Relaxed structures from a DFT study of GaMe3 adsorbed on hydroxylated bixbyite In2O3(111), with 3.4 bridging OH per nm²

They can include metastable forms and reference structures, such as a clean host or a free molecule. Learned potentials proposed many of the starting structures, and made any amorphous part.

A slab (C3GaH21In48O78), relaxed in r2SCAN+rVV10 with the first 49 atoms held:
151
Lattice="14.3236 0 0 -7.1618 12.4046 0 0 0 32" pbc="T T F"
H 4.276 0.312 5.001
H 11.913 3.546 5
H 5.291 8.563 5
H 0.086 6.326 5.257
H -1.729 9.163 5.256
H 1.632 9.319 5.257
O 4.125 0.157 5.938
O 12.12 3.493 5.937
O 5.232 8.755 5.94
O -0.043 6.332 6.211
O 1.694 9.202 6.211
O -1.659 9.272 6.21
O 3.449 5.996 6.622
O -3.696 6.417 6.621
O 0.241 12.394 6.621
O 8.838 3.029 6.812
O 5.363 3.233 6.812
O 7.277 6.14 6.812
O 10.528 0.131 6.859
O 2.008 3.218 6.858
O 8.942 9.053 6.859
In -1.904 5.331 7.169
In 3.492 8.091 7.17
In -1.595 11.385 7.169
In 3.666 1.933 7.328
In 7.031 1.986 7.265
In 10.812 2.209 7.328
In 9.084 5.096 7.264
In 5.364 5.319 7.264
In 7 8.26 7.328
In -0.003 8.269 7.389
In 1.7 5.216 7.525
In -3.497 8.32 7.525
In 1.79 11.269 7.525
In 0.347 2.245 7.673
In -5.394 10.978 7.673
In 5.04 11.583 7.672
O 1.87 0.644 7.817
O 12.826 1.298 7.816
O 6.782 10.46 7.818
O -0.257 4.351 8.133
O 3.517 10.007 8.134
O -3.268 10.448 8.133
O 5.279 0.783 8.196
O 11.002 4.181 8.196
O 5.197 7.437 8.195
O -1.653 7.294 8.305
O 1.667 7.327 8.305
O -0.021 10.185 8.306
O 7.307 2.243 9.329
O 5.444 4.945 9.328
O 8.713 5.21 9.324
O 10.552 1.842 9.518
O 3.48 2.338 9.528
O 7.449 8.216 9.52
O 1.942 4.881 9.689
O -3.903 8.282 9.693
O 1.949 11.648 9.689
O 0.291 2.02 9.845
O 5.26 11.647 9.845
O -5.549 11.136 9.852
In 2.056 0.871 10.165
In 5.412 1.286 10.208
In 12.536 1.346 10.164
In 10.502 4.048 10.203
In 5.56 7.069 10.205
In 6.886 10.182 10.163
In 0 4.138 10.313
In -3.57 10.33 10.32
In 3.57 10.335 10.311
In 7.157 4.137 10.365
In 8.761 1.204 10.452
In 3.814 4.217 10.465
In 1.783 6.928 10.458
In 8.902 6.987 10.458
In -2.059 7.385 10.458
In 0.26 10.49 10.455
O -0.289 6.246 10.772
O 1.885 9.029 10.778
O -1.604 9.532 10.789
O -1.934 3.384 10.946
O 5.189 9.035 10.939
O -3.26 12.382 10.969
O 10.831 5.925 11.124
O 3.76 6.421 11.134
O 6.862 0.051 11.155
O 5.595 3.046 11.372
O 8.884 3.328 11.367
O 6.994 6.035 11.374
O 12.646 0.941 12.306
O 1.64 0.987 12.302
O 7.182 10.48 12.297
O 9.159 0.854 12.445
O 0.267 3.944 12.488
O 3.326 4.068 12.47
O 9.027 7.497 12.455
O -3.835 10.203 12.522
O 3.606 10.661 12.478
O 1.483 6.991 12.806
O -1.873 7.595 12.77
O 0.349 10.225 12.784
In -0.345 6.027 12.96
In 2.1 9.101 12.961
In -1.749 9.649 12.985
In -1.692 3.054 13.11
In 5.357 9.408 13.101
In -3.712 12.337 13.11
In 7.151 12.401 13.201
In 7.379 0.011 13.313
In 3.495 6.056 13.33
In 10.647 6.336 13.321
In 8.975 2.957 13.44
In 5.235 3.164 13.444
In 7.281 6.29 13.448
In 10.851 0.172 13.458
In 1.89 2.929 13.466
In 8.75 9.297 13.465
O -2.006 5.05 13.775
O 3.777 8.145 13.771
O 7.062 2.113 13.863
O 8.955 5.047 13.876
O 5.469 5.232 13.885
O -1.781 11.614 13.895
O 3.683 1.818 14.032
O 10.895 2.265 14.04
O 6.906 8.299 14.029
O 0.03 1.939 14.399
O -5.531 11.408 14.356
O 5.463 11.452 14.392
O 1.956 11.844 14.647
O 2.174 4.779 14.691
O -4.135 8.097 14.68
H -1.516 8.502 15.241
H 5.53 11.329 15.345
H -5.378 11.504 15.306
H -0.102 1.939 15.353
H 0.106 9.243 15.365
H 2.303 4.778 15.643
H -4.107 8.049 15.639
H 1.835 12.02 15.585
C -0.92 9.274 15.747
Ga -1.65 11.152 15.874
H 7.069 0.872 16.032
H -4.134 10.439 16.336
H -3.936 12.23 16.42
C -3.481 11.259 16.646
C 6.743 0.07 16.701
H -0.876 8.933 16.788
H 0.462 11.99 17.134
H 6.213 0.557 17.524
H -3.389 11.205 17.735

A slab (C3GaH21In48O78), relaxed in r2SCAN+rVV10 with the first 49 atoms held:
151
Lattice="14.3236 0 0 -7.1618 12.4046 0 0 0 32" pbc="T T F"
H 4.276 0.312 5.001
H 11.913 3.546 5
H 5.291 8.563 5
H 0.086 6.326 5.257
H -1.729 9.163 5.256
H 1.632 9.319 5.257
O 4.125 0.157 5.938
O 12.12 3.493 5.937
O 5.232 8.755 5.94
O -0.043 6.332 6.211
O 1.694 9.202 6.211
O -1.659 9.272 6.21
O 3.449 5.996 6.622
O -3.696 6.417 6.621
O 0.241 12.394 6.621
O 8.838 3.029 6.812
O 5.363 3.233 6.812
O 7.277 6.14 6.812
O 10.528 0.131 6.859
O 2.008 3.218 6.858
O 8.942 9.053 6.859
In -1.904 5.331 7.169
In 3.492 8.091 7.17
In -1.595 11.385 7.169
In 3.666 1.933 7.328
In 7.031 1.986 7.265
In 10.812 2.209 7.328
In 9.084 5.096 7.264
In 5.364 5.319 7.264
In 7 8.26 7.328
In -0.003 8.269 7.389
In 1.7 5.216 7.525
In -3.497 8.32 7.525
In 1.79 11.269 7.525
In 0.347 2.245 7.673
In -5.394 10.978 7.673
In 5.04 11.583 7.672
O 1.87 0.644 7.817
O 12.826 1.298 7.816
O 6.782 10.46 7.818
O -0.257 4.351 8.133
O 3.517 10.007 8.134
O -3.268 10.448 8.133
O 5.279 0.783 8.196
O 11.002 4.181 8.196
O 5.197 7.437 8.195
O -1.653 7.294 8.305
O 1.667 7.327 8.305
O -0.021 10.185 8.306
O 7.319 2.24 9.332
O 5.447 4.943 9.326
O 8.716 5.204 9.327
O 10.547 1.845 9.527
O 3.477 2.34 9.525
O 7.447 8.215 9.521
O 1.942 4.879 9.687
O -3.908 8.282 9.687
O 1.961 11.648 9.696
O 0.285 2.017 9.849
O -5.56 11.14 9.846
O 5.261 11.646 9.85
In 2.056 0.871 10.17
In 5.42 1.279 10.208
In 12.529 1.343 10.166
In 10.499 4.05 10.207
In 5.56 7.066 10.205
In 6.886 10.181 10.167
In 0.001 4.136 10.307
In -3.583 10.332 10.313
In 3.571 10.328 10.309
In 7.159 4.13 10.367
In 8.766 1.2 10.48
In 3.817 4.213 10.463
In 1.786 6.922 10.453
In 8.901 6.986 10.455
In -2.058 7.395 10.451
In 0.268 10.487 10.457
O -0.295 6.247 10.767
O 1.885 9.02 10.769
O -1.605 9.534 10.774
O -1.935 3.38 10.947
O 5.191 9.033 10.944
O -3.262 12.383 10.951
O 6.896 0.056 11.145
O 10.837 5.936 11.116
O 3.761 6.418 11.132
O 5.593 3.041 11.371
O 8.89 3.332 11.39
O 6.994 6.03 11.371
O 1.635 0.971 12.311
O 12.607 0.95 12.328
O 7.178 10.478 12.303
O 9.168 0.893 12.499
O 0.279 3.943 12.48
O 3.321 4.064 12.465
O 9.019 7.486 12.456
O -3.886 10.196 12.489
O 3.589 10.646 12.478
O 1.486 6.975 12.8
O -1.861 7.621 12.801
O 0.368 10.205 12.801
In -0.348 6.028 12.945
In 2.102 9.077 12.952
In -1.772 9.684 12.956
In -1.656 3.045 13.097
In 5.358 9.397 13.11
In -3.682 12.333 13.114
In 7.146 12.394 13.207
In 3.496 6.045 13.33
In 10.647 6.349 13.309
In 0.168 12.401 13.332
In 5.217 3.159 13.445
In 7.278 6.282 13.445
In 10.835 0.127 13.484
In 1.89 2.923 13.471
In 8.922 2.955 13.471
In 8.746 9.293 13.464
O -2.024 5.038 13.704
O 3.779 8.131 13.77
O -1.788 11.607 13.771
O 7.024 2.101 13.865
O 8.96 5.045 13.878
O 5.468 5.227 13.881
O 3.665 1.826 14.038
O 6.911 8.29 14.033
O 10.913 2.273 14.15
O 0.005 1.931 14.39
O -5.511 11.4 14.4
O 5.457 11.415 14.36
O 2.166 4.775 14.687
O -4.112 8.115 14.687
O 1.918 11.883 14.695
H -0.187 1.959 15.335
H 5.476 11.386 15.325
H -5.452 11.514 15.354
H 2.273 4.776 15.642
H -4.211 7.979 15.633
H 1.873 12.129 15.624
H -1.088 3.832 16.129
H 8.351 2.07 16.187
Ga 10.979 2.449 16.175
H 8.746 3.794 16.239
H -2.462 4.877 16.405
H 3.959 12.184 16.515
H 12.73 0.532 16.639
C 9.064 2.803 16.579
C -2.058 3.89 16.635
C 11.661 0.675 16.841
H 8.945 2.796 17.667
H -1.861 3.842 17.711
H 11.565 0.704 17.931

A slab (C3GaH21In48O78), relaxed in r2SCAN+rVV10 with the first 49 atoms held:
151
Lattice="14.3236 0 0 -7.1618 12.4046 0 0 0 32" pbc="T T F"
H 4.276 0.312 5.001
H 11.913 3.546 5
H 5.291 8.563 5
H 0.086 6.326 5.257
H -1.729 9.163 5.256
H 1.632 9.319 5.257
O 4.125 0.157 5.938
O 12.12 3.493 5.937
O 5.232 8.755 5.94
O -0.043 6.332 6.211
O 1.694 9.202 6.211
O -1.659 9.272 6.21
O 3.449 5.996 6.622
O -3.696 6.417 6.621
O 0.241 12.394 6.621
O 8.838 3.029 6.812
O 5.363 3.233 6.812
O 7.277 6.14 6.812
O 10.528 0.131 6.859
O 2.008 3.218 6.858
O 8.942 9.053 6.859
In -1.904 5.331 7.169
In 3.492 8.091 7.17
In -1.595 11.385 7.169
In 3.666 1.933 7.328
In 7.031 1.986 7.265
In 10.812 2.209 7.328
In 9.084 5.096 7.264
In 5.364 5.319 7.264
In 7 8.26 7.328
In -0.003 8.269 7.389
In 1.7 5.216 7.525
In -3.497 8.32 7.525
In 1.79 11.269 7.525
In 0.347 2.245 7.673
In -5.394 10.978 7.673
In 5.04 11.583 7.672
O 1.87 0.644 7.817
O 12.826 1.298 7.816
O 6.782 10.46 7.818
O -0.257 4.351 8.133
O 3.517 10.007 8.134
O -3.268 10.448 8.133
O 5.279 0.783 8.196
O 11.002 4.181 8.196
O 5.197 7.437 8.195
O -1.653 7.294 8.305
O 1.667 7.327 8.305
O -0.021 10.185 8.306
O 7.307 2.251 9.328
O 5.44 4.942 9.332
O 8.715 5.212 9.326
O 10.549 1.844 9.521
O 3.483 2.344 9.526
O 7.446 8.22 9.525
O 1.942 4.879 9.696
O -3.911 8.279 9.686
O 1.962 11.645 9.687
O -5.561 11.146 9.849
O 5.263 11.646 9.846
O 0.29 2.022 9.85
In 2.056 0.879 10.166
In 5.416 1.283 10.207
In 12.532 1.347 10.167
In 10.498 4.053 10.205
In 5.557 7.068 10.208
In 6.886 10.185 10.172
In -0.007 4.145 10.308
In -3.582 10.332 10.306
In 3.576 10.339 10.314
In 7.156 4.136 10.368
In 8.758 1.2 10.455
In 3.815 4.209 10.48
In 1.783 6.926 10.457
In 8.899 6.989 10.463
In -2.064 7.393 10.452
In 0.269 10.485 10.451
O -0.296 6.258 10.767
O 1.896 9.025 10.774
O -1.606 9.532 10.765
O -1.938 3.389 10.944
O -3.271 12.388 10.95
O 5.192 9.034 10.952
O 6.88 0.047 11.117
O 10.836 5.934 11.132
O 3.76 6.401 11.144
O 5.599 3.035 11.392
O 8.883 3.329 11.371
O 6.995 6.037 11.372
O 12.644 0.944 12.303
O 1.675 1.009 12.326
O 7.185 10.5 12.314
O 9.133 0.848 12.455
O 0.26 3.972 12.477
O 3.349 4.013 12.498
O 9.018 7.492 12.466
O -3.887 10.186 12.476
O 3.609 10.669 12.489
O 1.489 6.982 12.797
O -1.867 7.626 12.798
O 0.365 10.203 12.802
In -1.77 9.687 12.941
In -0.354 6.044 12.951
In 2.109 9.094 12.956
In -1.706 3.063 13.11
In 5.359 9.424 13.115
In -3.705 12.313 13.098
In -0.003 0.017 13.211
In 7.336 0.005 13.309
In 3.493 6.056 13.331
In 10.646 6.35 13.33
In 8.958 2.957 13.445
In 7.286 6.303 13.447
In 10.835 0.181 13.464
In 1.847 2.958 13.485
In 5.251 3.191 13.473
In 8.748 9.303 13.473
O -1.79 11.634 13.708
O -2.012 5.063 13.77
O 3.782 8.147 13.771
O 7.045 2.117 13.876
O 8.951 5.051 13.881
O 5.466 5.263 13.868
O 10.881 2.272 14.033
O 6.909 8.313 14.038
O 3.653 1.815 14.162
O -0.012 1.97 14.356
O -5.481 11.433 14.388
O 5.466 11.474 14.401
O 2.168 4.812 14.688
O -4.11 8.137 14.685
O 1.921 11.903 14.686
H -0.045 1.977 15.321
H -5.324 11.576 15.331
H 5.537 11.366 15.355
H 2.405 4.726 15.617
H -4.15 8.057 15.642
H 1.852 12.057 15.632
H -2.505 11.671 15.902
Ga 3.7 1.689 16.197
H 4.855 4.067 16.172
H 6.065 2.779 16.257
H 1.342 3.021 16.488
C 5.066 3.076 16.59
H 1.167 1.261 16.712
C -3.053 12.207 16.68
C 1.841 2.116 16.848
H -3.946 11.629 16.947
H -2.421 12.211 17.575
H 5.121 3.21 17.675
H 1.941 2.24 17.932

A slab (C3GaH21In48O78), relaxed in r2SCAN+rVV10 with the first 49 atoms held:
151
Lattice="14.3236 0 0 -7.1618 12.4046 0 0 0 32" pbc="T T F"
H 4.276 0.312 5.001
H 11.913 3.546 5
H 5.291 8.563 5
H 0.086 6.326 5.257
H -1.729 9.163 5.256
H 1.632 9.319 5.257
O 4.125 0.157 5.938
O 12.12 3.493 5.937
O 5.232 8.755 5.94
O -0.043 6.332 6.211
O 1.694 9.202 6.211
O -1.659 9.272 6.21
O 3.449 5.996 6.622
O -3.696 6.417 6.621
O 0.241 12.394 6.621
O 8.838 3.029 6.812
O 5.363 3.233 6.812
O 7.277 6.14 6.812
O 10.528 0.131 6.859
O 2.008 3.218 6.858
O 8.942 9.053 6.859
In -1.904 5.331 7.169
In 3.492 8.091 7.17
In -1.595 11.385 7.169
In 3.666 1.933 7.328
In 7.031 1.986 7.265
In 10.812 2.209 7.328
In 9.084 5.096 7.264
In 5.364 5.319 7.264
In 7 8.26 7.328
In -0.003 8.269 7.389
In 1.7 5.216 7.525
In -3.497 8.32 7.525
In 1.79 11.269 7.525
In 0.347 2.245 7.673
In -5.394 10.978 7.673
In 5.04 11.583 7.672
O 1.87 0.644 7.817
O 12.826 1.298 7.816
O 6.782 10.46 7.818
O -0.257 4.351 8.133
O 3.517 10.007 8.134
O -3.268 10.448 8.133
O 5.279 0.783 8.196
O 11.002 4.181 8.196
O 5.197 7.437 8.195
O -1.653 7.294 8.305
O 1.667 7.327 8.305
O -0.021 10.185 8.306
O 7.315 2.248 9.327
O 5.454 4.947 9.327
O 8.719 5.219 9.332
O 10.553 1.843 9.525
O 3.481 2.343 9.521
O 7.447 8.213 9.526
O 1.938 4.88 9.687
O -3.911 8.279 9.695
O 1.96 11.649 9.686
O 0.289 2.02 9.846
O 5.268 11.645 9.848
O -5.558 11.138 9.85
In 2.058 0.874 10.167
In 5.42 1.284 10.205
In 12.536 1.345 10.171
In 10.501 4.055 10.208
In 5.561 7.069 10.206
In 6.892 10.181 10.166
In 0 4.135 10.313
In -3.572 10.335 10.308
In 3.573 10.339 10.305
In 7.163 4.136 10.368
In 1.78 6.926 10.449
In 8.761 1.201 10.464
In 3.818 4.216 10.454
In 8.895 6.993 10.479
In -2.06 7.394 10.457
In 0.269 10.492 10.452
O -0.297 6.247 10.773
O 1.892 9.026 10.764
O -1.597 9.528 10.767
O 5.198 9.04 10.948
O -3.261 12.384 10.944
O -1.937 3.389 10.951
O 6.88 0.05 11.132
O 10.82 5.945 11.145
O 3.758 6.42 11.116
O 5.6 3.044 11.371
O 8.889 3.327 11.374
O 6.986 6.035 11.391
O 12.66 0.93 12.312
O 1.654 0.979 12.302
O 7.194 10.448 12.325
O 9.137 0.846 12.467
O 0.269 3.943 12.489
O 3.326 4.069 12.454
O 8.957 7.495 12.497
O -3.855 10.189 12.477
O 3.598 10.675 12.473
O 1.487 6.984 12.802
O -1.865 7.622 12.798
O 0.372 10.205 12.797
In 2.109 9.09 12.939
In -1.753 9.687 12.95
In -0.346 6.029 12.955
In -1.684 3.049 13.114
In 5.349 9.456 13.093
In -3.659 12.348 13.108
In -7.15 12.397 13.211
In 7.335 0.007 13.331
In 3.494 6.046 13.307
In 10.654 6.348 13.332
In 8.973 2.942 13.448
In 5.239 3.165 13.444
In 10.842 0.174 13.471
In 1.898 2.928 13.462
In 7.294 6.26 13.472
In 8.796 9.323 13.484
O 3.806 8.135 13.705
O -2.003 5.053 13.77
O -1.774 11.612 13.769
O 7.056 2.125 13.881
O 8.979 5.038 13.874
O 5.468 5.242 13.874
O 3.685 1.842 14.032
O 10.903 2.263 14.037
O 6.901 8.332 14.16
O 0.039 1.932 14.399
O -5.452 11.428 14.353
O 5.474 11.435 14.384
O 2.186 4.784 14.687
O -4.091 8.112 14.693
O 1.937 11.894 14.683
H 5.508 11.218 15.325
H -5.424 11.453 15.318
H -0.089 1.927 15.354
H 2.362 4.761 15.632
H -4.301 7.939 15.616
H 1.889 11.949 15.641
H 4.206 8.981 15.829
H 8.149 6.153 16.206
Ga 6.746 8.388 16.191
H 6.414 5.81 16.282
H -5.213 9.717 16.491
C 7.193 6.502 16.615
C 4.925 9.061 16.648
H 7.69 10.773 16.715
C 8.077 9.754 16.846
H 4.94 10.095 17.014
H 4.525 8.458 17.469
H 7.272 6.395 17.701
H 8.129 9.598 17.93

A slab (C3GaH21In48O78), relaxed in r2SCAN+rVV10 with the first 49 atoms held:
151
Lattice="14.3236 0 0 -7.1618 12.4046 0 0 0 32" pbc="T T F"
H 4.276 0.312 5.001
H 11.913 3.546 5
H 5.291 8.563 5
H 0.086 6.326 5.257
H -1.729 9.163 5.256
H 1.632 9.319 5.257
O 4.125 0.157 5.938
O 12.12 3.493 5.937
O 5.232 8.755 5.94
O -0.043 6.332 6.211
O 1.694 9.202 6.211
O -1.659 9.272 6.21
O 3.449 5.996 6.622
O -3.696 6.417 6.621
O 0.241 12.394 6.621
O 8.838 3.029 6.812
O 5.363 3.233 6.812
O 7.277 6.14 6.812
O 10.528 0.131 6.859
O 2.008 3.218 6.858
O 8.942 9.053 6.859
In -1.904 5.331 7.169
In 3.492 8.091 7.17
In -1.595 11.385 7.169
In 3.666 1.933 7.328
In 7.031 1.986 7.265
In 10.812 2.209 7.328
In 9.084 5.096 7.264
In 5.364 5.319 7.264
In 7 8.26 7.328
In -0.003 8.269 7.389
In 1.7 5.216 7.525
In -3.497 8.32 7.525
In 1.79 11.269 7.525
In 0.347 2.245 7.673
In -5.394 10.978 7.673
In 5.04 11.583 7.672
O 1.87 0.644 7.817
O 12.826 1.298 7.816
O 6.782 10.46 7.818
O -0.257 4.351 8.133
O 3.517 10.007 8.134
O -3.268 10.448 8.133
O 5.279 0.783 8.196
O 11.002 4.181 8.196
O 5.197 7.437 8.195
O -1.653 7.294 8.305
O 1.667 7.327 8.305
O -0.021 10.185 8.306
O 7.318 2.255 9.344
O 5.474 4.966 9.354
O 8.743 5.23 9.363
O 10.537 1.861 9.548
O 3.489 2.339 9.55
O 7.458 8.212 9.573
O 1.947 4.889 9.706
O -3.908 8.262 9.738
O 1.951 11.641 9.688
O 5.237 11.655 9.845
O 0.284 2.025 9.864
O -5.554 11.131 9.863
In 12.532 1.349 10.148
In 6.856 10.204 10.111
In 2.052 0.87 10.173
In 5.409 1.283 10.211
In 10.491 4.031 10.199
In 5.571 7.08 10.205
In 0.004 4.143 10.305
In -3.568 10.337 10.305
In 3.559 10.331 10.301
In 8.746 1.175 10.446
In 7.17 4.143 10.376
In 1.816 6.936 10.442
In -2.035 7.386 10.416
In 0.262 10.479 10.441
In 3.827 4.219 10.473
In 8.906 6.998 10.541
O -0.293 6.26 10.81
O 1.879 9.029 10.795
O -1.604 9.493 10.807
O 5.182 9.043 10.949
O -1.941 3.407 10.977
O -3.266 12.371 10.982
O 6.858 0.029 11.145
O 10.852 5.923 11.183
O 3.789 6.422 11.151
O 5.619 3.048 11.399
O 8.887 3.384 11.443
O 7.054 6.076 11.429
O 12.621 0.929 12.305
O 1.651 0.994 12.338
O 7.109 10.557 12.253
O 9.121 0.803 12.451
O 0.263 3.956 12.508
O 3.344 4.077 12.489
O -3.888 10.153 12.529
O 3.579 10.671 12.493
O 9.083 7.452 12.727
O 1.538 6.984 12.81
O 0.362 10.2 12.839
In -0.263 6.03 12.965
O -1.837 7.588 12.96
In 2.104 9.089 12.978
In -1.738 9.679 12.96
In -1.665 2.983 13.091
In 5.299 9.456 13.098
In -3.667 12.359 13.134
In -0.019 0.045 13.22
In 3.5 6.062 13.343
In -3.563 6.303 13.265
In 8.602 9.436 13.267
In 0.135 12.367 13.343
In 8.928 2.768 13.427
In 10.832 0.156 13.482
In 1.903 2.94 13.484
In 5.227 3.153 13.466
In 7.16 6.375 13.486
O 3.791 8.148 13.807
O -1.812 11.585 13.818
O 7.02 2.065 13.932
O -1.917 4.986 13.934
O 10.885 2.273 14.049
O 8.864 4.947 14.029
O 5.463 5.236 13.952
O 6.899 8.396 14.041
O 3.67 1.843 14.085
O -0.013 1.962 14.428
O -5.541 11.393 14.403
O 5.46 11.474 14.416
O 2.147 4.786 14.727
O 1.923 11.943 14.718
H 9.1 5.052 14.965
H -0.193 1.956 15.375
H 5.516 11.332 15.368
H -5.509 11.457 15.364
O -3.578 6.466 15.466
H -0.686 7.706 15.543
H 2.407 4.699 15.65
H -3.114 8.489 15.735
H 1.865 12.048 15.672
Ga -1.924 5.458 15.827
H 0.476 6.392 15.806
H 9.484 8.054 15.861
C -0.498 6.789 16.109
C -3.817 7.718 16.081
H 11.438 3.155 16.295
C 11.979 3.883 16.904
H -0.417 7.061 17.165
H -3.723 7.638 17.168
H -1.432 3.418 17.288
H 11.365 4.15 17.767

A slab (C3GaH21In48O78), relaxed in r2SCAN+rVV10 with the first 49 atoms held:
151
Lattice="14.3236 0 0 -7.1618 12.4046 0 0 0 32" pbc="T T F"
H 4.276 0.312 5.001
H 11.913 3.546 5
H 5.291 8.563 5
H 0.086 6.326 5.257
H -1.729 9.163 5.256
H 1.632 9.319 5.257
O 4.125 0.157 5.938
O 12.12 3.493 5.937
O 5.232 8.755 5.94
O -0.043 6.332 6.211
O 1.694 9.202 6.211
O -1.659 9.272 6.21
O 3.449 5.996 6.622
O -3.696 6.417 6.621
O 0.241 12.394 6.621
O 8.838 3.029 6.812
O 5.363 3.233 6.812
O 7.277 6.14 6.812
O 10.528 0.131 6.859
O 2.008 3.218 6.858
O 8.942 9.053 6.859
In -1.904 5.331 7.169
In 3.492 8.091 7.17
In -1.595 11.385 7.169
In 3.666 1.933 7.328
In 7.031 1.986 7.265
In 10.812 2.209 7.328
In 9.084 5.096 7.264
In 5.364 5.319 7.264
In 7 8.26 7.328
In -0.003 8.269 7.389
In 1.7 5.216 7.525
In -3.497 8.32 7.525
In 1.79 11.269 7.525
In 0.347 2.245 7.673
In -5.394 10.978 7.673
In 5.04 11.583 7.672
O 1.87 0.644 7.817
O 12.826 1.298 7.816
O 6.782 10.46 7.818
O -0.257 4.351 8.133
O 3.517 10.007 8.134
O -3.268 10.448 8.133
O 5.279 0.783 8.196
O 11.002 4.181 8.196
O 5.197 7.437 8.195
O -1.653 7.294 8.305
O 1.667 7.327 8.305
O -0.021 10.185 8.306
O 7.293 2.26 9.359
O 5.419 4.952 9.36
O 8.715 5.207 9.353
O 10.539 1.869 9.56
O 3.482 2.352 9.582
O 7.445 8.191 9.556
O 1.951 4.884 9.735
O -3.906 8.264 9.703
O 1.953 11.643 9.691
O -5.555 11.114 9.845
O 0.292 2.031 9.862
O 5.262 11.652 9.858
In 2.054 0.839 10.115
In 6.882 10.182 10.148
In 5.397 1.285 10.213
In 12.539 1.348 10.17
In 10.503 4.053 10.211
In 5.561 7.073 10.197
In -0.008 4.146 10.304
In -3.574 10.317 10.296
In 3.573 10.337 10.301
In 8.747 1.184 10.446
In 7.136 4.14 10.374
In 1.788 6.944 10.433
In -2.035 7.391 10.423
In 0.263 10.49 10.439
In 8.913 6.982 10.472
In 3.803 4.221 10.556
O -0.269 6.262 10.812
O 1.891 9.021 10.807
O -1.596 9.511 10.78
O 5.186 9.032 10.949
O -1.929 3.4 10.978
O -3.264 12.355 10.951
O 6.863 0.055 11.145
O 10.867 5.942 11.16
O 3.763 6.421 11.176
O 5.546 3.065 11.434
O 8.872 3.418 11.449
O 6.944 6.011 11.437
O 1.622 0.887 12.252
O 12.639 0.952 12.341
O 7.197 10.464 12.304
O 9.129 0.833 12.455
O 0.289 3.951 12.541
O 9.012 7.386 12.533
O -3.878 10.132 12.492
O 3.611 10.696 12.472
O 3.319 4.16 12.706
O 0.369 10.231 12.805
O 1.494 7.007 12.949
O -1.814 7.637 12.87
In -1.737 9.697 12.942
In -0.337 6.042 12.971
In 2.115 9.146 12.979
In -1.71 3.05 13.127
In 5.372 9.463 13.09
In -3.683 12.263 13.093
In 7.136 12.367 13.216
In 1.867 2.749 13.277
In 3.499 6.2 13.317
In -3.56 6.422 13.313
In 0.151 12.377 13.334
In 8.954 2.805 13.423
In 7.275 6.372 13.447
In 10.844 0.166 13.479
In 5.225 3.083 13.503
In 8.754 9.287 13.477
O -2.009 5.052 13.813
O 3.817 8.236 13.81
O -1.8 11.595 13.81
O 7.045 2.079 13.949
O 3.627 1.775 13.994
O 10.876 2.263 14.091
O 5.604 5.181 14.103
O 6.911 8.335 14.063
O 8.934 5.002 14.157
O 0.079 1.907 14.404
O -5.49 11.385 14.409
O 5.466 11.442 14.424
O 1.934 11.891 14.698
O -4.232 7.994 14.761
H 0.029 1.904 15.367
O 3.214 5.655 15.418
H 5.547 11.287 15.372
H -5.405 11.517 15.361
H -3.731 8.262 15.537
C 9.029 4.923 15.602
H 1.877 12.031 15.648
H 9.928 4.362 15.872
H 2.898 6.456 15.851
H 8.151 4.413 16.01
Ga 5.048 5.253 15.981
H 9.092 5.929 16.024
H 4.288 2.777 16.21
H 5.706 7.704 16.225
H 6.026 2.906 16.485
C 5.067 3.403 16.654
C 5.764 6.837 16.884
H 6.809 6.704 17.175
H 4.893 3.424 17.734
H 5.195 7.038 17.796

The free adsorbate (C3GaH9), relaxed in r2SCAN+rVV10:
13
C3GaH9
Ga -0.009 0 -0.017
C 0.709 -1.734 -0.582
H -0.025 -2.341 -1.112
H 1.019 -2.294 0.306
H 1.595 -1.62 -1.209
C 1.218 1.488 0.334
H 2.195 1.145 0.675
H 0.816 2.196 1.059
H 1.378 2.038 -0.599
C -1.937 0.247 0.23
H -2.244 1.278 0.049
H -2.527 -0.416 -0.403
H -2.191 0.015 1.269
